Relaxed crystal structures

Sc3TiO6 (Ia-3), relaxed in r2SCAN+U:
{"group": "Ia-3", "cell": {"a": 9.777}, "sites": [["Ti", "8b", 0.25, 0.25, 0.25], ["Sc", "24d", 0.9653, 0, 0.25], ["O", "48e", 0.3899, 0.1546, 0.3793]]}

Lu3TiO6 (Ia-3), relaxed in r2SCAN+U:
{"group": "Ia-3", "cell": {"a": 10.171}, "sites": [["Ti", "8b", 0.25, 0.25, 0.25], ["Lu", "24d", 0.966, 0, 0.25], ["O", "48e", 0.3865, 0.1567, 0.3765]]}

Y3TiO6 (Ia-3), relaxed in r2SCAN+U:
{"group": "Ia-3", "cell": {"a": 10.362}, "sites": [["Ti", "8b", 0.25, 0.25, 0.25], ["Y", "24d", 0.966, 0, 0.25], ["O", "48e", 0.3841, 0.1579, 0.3758]]}

Ti2Si2O7 (P-1), relaxed in r2SCAN+U:
{"group": "P-1", "cell": {"a": 5.239, "b": 5.343, "c": 4.628, "alpha": 96.99, "beta": 98.53, "gamma": 104.98}, "sites": [["Ti", "2i", 0.6892, 0.3078, 0.0171], ["Si", "2i", 0.2283, 0.2234, 0.4082], ["O", "1b", 0, 0, 0.5], ["O", "2i", 0.3999, 0.3918, 0.7259], ["O", "2i", 0.0719, 0.3891, 0.2067], ["O", "2i", 0.4016, 0.0813, 0.2114]]}

AlTiO3 (C2), relaxed in r2SCAN+U:
{"group": "C2", "cell": {"a": 12.487, "b": 3.045, "c": 5.802, "beta": 102.93}, "sites": [["Al", "4c", 0.0881, 0, 0.292], ["Ti", "4c", 0.1563, 0.5126, 0.8152], ["O", "4c", 0.0131, 0.4991, 0.2469], ["O", "4c", 0.1572, 0.9939, 0.5914], ["O", "4c", 0.1697, 0.0211, 0.0754]]}
